Relaxed surfaces of Be3Ge4Cu29 (Cm)

Miller indices refer to the conventional cell with roughly a = 8.8 Å, b = 15.3 Å, c = 6.2 Å, beta = 90.1°. A slab's termination, or an adsorbate's site, needn't be the most stable one. Unless it was free, the lattice is the bulk crystal's, which may come from another functional.

A (001) slab (6 Be, 58 Cu and 8 Ge atoms), relaxed in r2SCAN with the first 24 atoms held:
72
Lattice="8.8155 0 0 -4.3854 7.6473 0 0 0 24.5663" pbc="T T F"
Be 3.727 6.434 11.211
Ge 5.842 0.025 11.273
Be 8.089 1.239 11.264
Cu 3.615 1.273 11.297
Ge 1.461 2.522 11.282
Cu 5.92 2.522 11.294
Cu -0.694 3.77 11.297
Cu 3.702 3.866 11.293
Ge -2.885 5.081 11.273
Cu 1.512 5.135 11.293
Cu -0.757 6.39 11.294
Be -2.949 7.634 11.264
Cu 7.38 0.013 13.27
Cu 0.729 1.258 13.292
Cu -3.66 6.409 13.27
Cu 5.132 1.271 13.375
Cu 2.961 2.544 13.39
Cu 7.372 2.514 13.359
Cu 0.734 3.834 13.39
Cu 5.177 3.795 13.383
Cu -1.451 5.084 13.375
Ge 2.968 5.123 13.403
Cu 0.716 6.379 13.383
Cu -1.486 7.646 13.359
Ge 2.957 5.104 6.993
Cu 0.729 1.259 7.231
Cu 5.152 1.28 7.202
Cu 2.942 2.542 7.195
Cu 7.351 2.551 7.194
Cu 0.742 3.816 7.195
Cu 5.14 3.83 7.19
Cu -1.452 5.106 7.202
Cu 0.765 6.364 7.19
Cu 5.153 6.382 7.226
Cu -1.444 7.646 7.194
Cu 2.973 7.645 7.226
Cu 2.208 1.246 9.231
Cu 6.645 1.288 9.236
Cu -0.018 2.535 9.231
Cu 4.417 2.548 9.222
Cu 2.215 3.823 9.236
Cu 6.614 3.833 9.196
Cu 0.013 5.099 9.222
Cu -2.188 6.405 9.236
Cu 0.035 7.644 9.196
Cu 0.004 0.008 9.346
Cu 4.387 5.118 9.268
Cu 2.257 6.352 9.268
Cu 0.008 0.015 15.41
Cu 4.408 0.007 15.437
Cu 2.189 1.268 15.409
Cu 6.629 1.264 15.399
Cu 0.011 2.53 15.409
Cu 4.428 2.539 15.438
Cu -2.187 3.827 15.437
Cu 0 5.104 15.438
Cu 4.45 5.121 15.43
Cu -2.201 6.38 15.399
Cu 2.229 6.408 15.43
Cu 2.202 3.801 15.475
Be 1.406 0.004 17.267
Be -0.696 1.222 17.267
Be 3.731 6.441 17.271
Cu 3.597 1.277 17.475
Cu 5.94 2.482 17.475
Cu -0.682 3.756 17.475
Cu 3.729 3.904 17.483
Cu 1.531 5.177 17.483
Cu -0.802 6.388 17.475
Ge 5.879 0.008 17.667
Ge 1.482 2.558 17.682
Ge -2.917 5.104 17.667

A (001) slab with Cl added as an adsorbate (6 Be, 1 Cl, 58 Cu and 8 Ge atoms), relaxed in r2SCAN with the first 48 atoms held:
73
Lattice="8.8155 0 0 -4.3854 7.6473 0 0 0 24.5663" pbc="T T F"
Ge 2.957 5.104 5.743
Cu 2.942 2.542 5.945
Cu 7.351 2.551 5.944
Cu 0.742 3.816 5.945
Cu 5.14 3.83 5.94
Cu 0.765 6.364 5.94
Cu -1.444 7.646 5.944
Cu 0.729 1.259 5.981
Cu 5.152 1.28 5.952
Cu -1.452 5.106 5.952
Cu 5.153 6.382 5.976
Cu 2.973 7.645 5.976
Cu 6.614 3.833 7.946
Cu 0.035 7.644 7.946
Cu 2.208 1.246 7.981
Cu 6.645 1.288 7.986
Cu -0.018 2.535 7.981
Cu 4.417 2.548 7.972
Cu 2.215 3.823 7.986
Cu 0.013 5.099 7.972
Cu 4.387 5.118 8.018
Cu -2.188 6.405 7.986
Cu 2.257 6.352 8.018
Cu 0.004 0.008 8.096
Ge 5.842 0.025 10.023
Be 8.089 1.239 10.014
Cu 3.615 1.273 10.047
Ge 1.461 2.522 10.032
Cu 5.92 2.522 10.044
Cu -0.694 3.77 10.047
Cu 3.702 3.866 10.043
Ge -2.885 5.081 10.023
Cu 1.512 5.135 10.043
Cu -0.757 6.39 10.044
Be 3.727 6.434 9.961
Be -2.949 7.634 10.014
Cu 7.38 0.013 12.02
Cu 0.729 1.258 12.042
Cu -3.66 6.409 12.02
Cu 5.132 1.271 12.125
Cu 2.961 2.544 12.14
Cu 7.372 2.514 12.109
Cu 0.734 3.834 12.14
Cu 5.177 3.795 12.133
Cu -1.451 5.084 12.125
Cu 0.716 6.379 12.133
Cu -1.486 7.646 12.109
Ge 2.968 5.123 12.153
Cu 0.01 0.017 14.188
Cu 4.376 0.009 14.156
Cu 6.643 1.246 14.162
Cu 2.166 1.278 14.169
Cu 0.031 2.514 14.169
Cu 4.428 2.538 14.191
Cu -2.169 3.8 14.156
Cu 2.224 3.84 14.19
Cu -0.001 5.104 14.191
Cu 4.469 5.143 14.195
Cu -2.224 6.383 14.162
Cu 2.238 6.435 14.195
Be 1.551 0.008 16.053
Be -0.765 1.35 16.053
Be 3.644 6.29 16.064
Cu 3.551 1.292 16.234
Cu 5.94 2.431 16.237
Cu -0.646 3.723 16.234
Cu 3.762 3.921 16.244
Cu 1.53 5.214 16.244
Cu -0.846 6.362 16.237
Ge 5.658 0.004 16.378
Ge 1.583 2.732 16.404
Ge -2.811 4.91 16.378
Cl 4.425 7.639 17.541

A (001) slab with Cl added as an adsorbate (6 Be, 1 Cl, 58 Cu and 8 Ge atoms), relaxed in r2SCAN with the first 48 atoms held:
73
Lattice="8.8155 0 0 -4.3854 7.6473 0 0 0 24.5663" pbc="T T F"
Ge 5.879 0.008 5.649
Ge 1.482 2.558 5.634
Ge -2.917 5.104 5.649
Cu 3.597 1.277 5.841
Cu 5.94 2.482 5.841
Cu -0.682 3.756 5.841
Cu 3.729 3.904 5.834
Cu 1.531 5.177 5.834
Cu -0.802 6.388 5.841
Be 1.406 0.004 6.05
Be -0.696 1.222 6.05
Be 3.731 6.441 6.045
Cu 2.202 3.801 7.841
Cu 0.008 0.015 7.906
Cu 4.408 0.007 7.88
Cu 2.189 1.268 7.907
Cu 6.629 1.264 7.917
Cu 0.011 2.53 7.907
Cu 4.428 2.539 7.879
Cu -2.187 3.827 7.88
Cu 0 5.104 7.879
Cu 4.45 5.121 7.887
Cu -2.201 6.38 7.917
Cu 2.229 6.408 7.887
Cu 5.132 1.271 9.942
Cu 2.961 2.544 9.927
Cu 0.734 3.834 9.927
Cu 5.177 3.795 9.933
Cu -1.451 5.084 9.942
Ge 2.968 5.123 9.913
Cu 0.716 6.379 9.933
Cu 7.38 0.013 10.047
Cu 0.729 1.258 10.024
Cu 7.372 2.514 9.957
Cu -3.66 6.409 10.047
Cu -1.486 7.646 9.957
Ge 5.842 0.025 12.043
Cu 3.615 1.273 12.02
Ge 1.461 2.522 12.034
Cu 5.92 2.522 12.022
Cu -0.694 3.77 12.02
Cu 3.702 3.866 12.023
Ge -2.885 5.081 12.043
Cu 1.512 5.135 12.023
Cu -0.757 6.39 12.022
Be 8.089 1.239 12.053
Be 3.727 6.434 12.105
Be -2.949 7.634 12.053
Cu 0.02 0.036 13.985
Cu 4.389 5.127 14.028
Cu 2.268 6.364 14.02
Cu 4.425 0.006 14.096
Cu 2.205 1.259 14.102
Cu 6.658 1.315 14.087
Cu -0.009 2.55 14.109
Cu 4.417 2.558 14.077
Cu -2.188 3.828 14.129
Cu 2.208 3.834 14.112
Cu 0.026 5.094 14.111
Cu -2.178 6.414 14.057
Cu 2.967 0.002 16.106
Cu 0.759 1.241 16.136
Cu 5.15 1.282 16.098
Cu 2.988 2.551 16.11
Cu 5.142 3.842 16.11
Cu -1.461 5.145 16.092
Cu -3.648 6.377 16.068
Cu 0.777 6.39 16.106
Cu 2.965 7.619 16.056
Cu 7.312 2.561 16.173
Cu 0.783 3.87 16.189
Ge 2.995 5.12 16.34
Cl 0.008 2.523 17.987

A (001) slab with Cl added as an adsorbate (6 Be, 1 Cl, 58 Cu and 8 Ge atoms), relaxed in r2SCAN with the first 48 atoms held:
73
Lattice="8.8155 0 0 -4.3854 7.6473 0 0 0 24.5663" pbc="T T F"
Ge 5.879 0.008 5.649
Ge 1.482 2.558 5.634
Ge -2.917 5.104 5.649
Cu 3.597 1.277 5.841
Cu 5.94 2.482 5.841
Cu -0.682 3.756 5.841
Cu 3.729 3.904 5.834
Cu 1.531 5.177 5.834
Cu -0.802 6.388 5.841
Be 1.406 0.004 6.05
Be -0.696 1.222 6.05
Be 3.731 6.441 6.045
Cu 2.202 3.801 7.841
Cu 0.008 0.015 7.906
Cu 4.408 0.007 7.88
Cu 2.189 1.268 7.907
Cu 6.629 1.264 7.917
Cu 0.011 2.53 7.907
Cu 4.428 2.539 7.879
Cu -2.187 3.827 7.88
Cu 0 5.104 7.879
Cu 4.45 5.121 7.887
Cu -2.201 6.38 7.917
Cu 2.229 6.408 7.887
Cu 5.132 1.271 9.942
Cu 2.961 2.544 9.927
Cu 0.734 3.834 9.927
Cu 5.177 3.795 9.933
Cu -1.451 5.084 9.942
Ge 2.968 5.123 9.913
Cu 0.716 6.379 9.933
Cu 7.38 0.013 10.047
Cu 0.729 1.258 10.024
Cu 7.372 2.514 9.957
Cu -3.66 6.409 10.047
Cu -1.486 7.646 9.957
Ge 5.842 0.025 12.043
Cu 3.615 1.273 12.02
Ge 1.461 2.522 12.034
Cu 5.92 2.522 12.022
Cu -0.694 3.77 12.02
Cu 3.702 3.866 12.023
Ge -2.885 5.081 12.043
Cu 1.512 5.135 12.023
Cu -0.757 6.39 12.022
Be 8.089 1.239 12.053
Be 3.727 6.434 12.105
Be -2.949 7.634 12.053
Cu 0.007 0.004 13.957
Cu 4.384 5.117 14.035
Cu 2.224 1.224 14.105
Cu 6.645 1.282 14.063
Cu -0.019 2.531 14.066
Cu 4.418 2.545 14.078
Cu 2.214 3.819 14.061
Cu -2.186 3.851 14.139
Cu 0.012 5.104 14.111
Cu 2.237 6.345 14.078
Cu -2.174 6.399 14.094
Cu 0.032 7.635 14.134
Cu 7.373 0.014 16.079
Cu 0.72 1.263 16.073
Cu 5.174 1.314 16.087
Cu 7.36 2.532 16.106
Cu 2.949 2.561 16.107
Cu 0.764 3.776 16.088
Cu 5.13 3.824 16.108
Cu 5.116 6.384 16.055
Cu 2.917 0.048 16.173
Cu -1.478 5.051 16.167
Cu 0.839 6.365 16.18
Ge 2.983 5.088 16.332
Cl -0.715 6.361 17.967

A (001) slab with OH added as an adsorbate (6 Be, 58 Cu, 8 Ge, 1 H and 1 O atoms), relaxed in r2SCAN with the first 48 atoms held:
74
Lattice="8.8155 0 0 -4.3854 7.6473 0 0 0 24.5663" pbc="T T F"
Ge 2.957 5.104 5.743
Cu 2.942 2.542 5.945
Cu 7.351 2.551 5.944
Cu 0.742 3.816 5.945
Cu 5.14 3.83 5.94
Cu 0.765 6.364 5.94
Cu -1.444 7.646 5.944
Cu 0.729 1.259 5.981
Cu 5.152 1.28 5.952
Cu -1.452 5.106 5.952
Cu 5.153 6.382 5.976
Cu 2.973 7.645 5.976
Cu 6.614 3.833 7.946
Cu 0.035 7.644 7.946
Cu 2.208 1.246 7.981
Cu 6.645 1.288 7.986
Cu -0.018 2.535 7.981
Cu 4.417 2.548 7.972
Cu 2.215 3.823 7.986
Cu 0.013 5.099 7.972
Cu 4.387 5.118 8.018
Cu -2.188 6.405 7.986
Cu 2.257 6.352 8.018
Cu 0.004 0.008 8.096
Ge 5.842 0.025 10.023
Be 8.089 1.239 10.014
Cu 3.615 1.273 10.047
Ge 1.461 2.522 10.032
Cu 5.92 2.522 10.044
Cu -0.694 3.77 10.047
Cu 3.702 3.866 10.043
Ge -2.885 5.081 10.023
Cu 1.512 5.135 10.043
Cu -0.757 6.39 10.044
Be 3.727 6.434 9.961
Be -2.949 7.634 10.014
Cu 7.38 0.013 12.02
Cu 0.729 1.258 12.042
Cu -3.66 6.409 12.02
Cu 5.132 1.271 12.125
Cu 2.961 2.544 12.14
Cu 7.372 2.514 12.109
Cu 0.734 3.834 12.14
Cu 5.177 3.795 12.133
Cu -1.451 5.084 12.125
Cu 0.716 6.379 12.133
Cu -1.486 7.646 12.109
Ge 2.968 5.123 12.153
Cu 0.011 0.018 14.073
Cu 4.383 0.008 14.17
Cu 6.647 1.245 14.168
Cu 2.162 1.275 14.178
Cu 0.03 2.51 14.177
Cu 4.428 2.538 14.207
Cu -2.174 3.806 14.17
Cu 2.222 3.836 14.203
Cu -0.001 5.104 14.207
Cu 4.468 5.15 14.201
Cu -2.227 6.386 14.168
Cu 2.245 6.438 14.201
Be 1.504 0 16.042
Be -0.744 1.305 16.043
Be 3.671 6.337 16.06
Cu 3.531 1.281 16.25
Cu -0.644 3.701 16.25
Cu 5.954 2.418 16.255
Cu 3.766 3.943 16.262
Cu 1.547 5.228 16.262
Cu -0.864 6.367 16.255
Ge 5.652 0.004 16.416
Ge 1.589 2.743 16.435
Ge -2.808 4.905 16.417
O -4.384 7.646 16.852
H 0.003 0.001 17.819
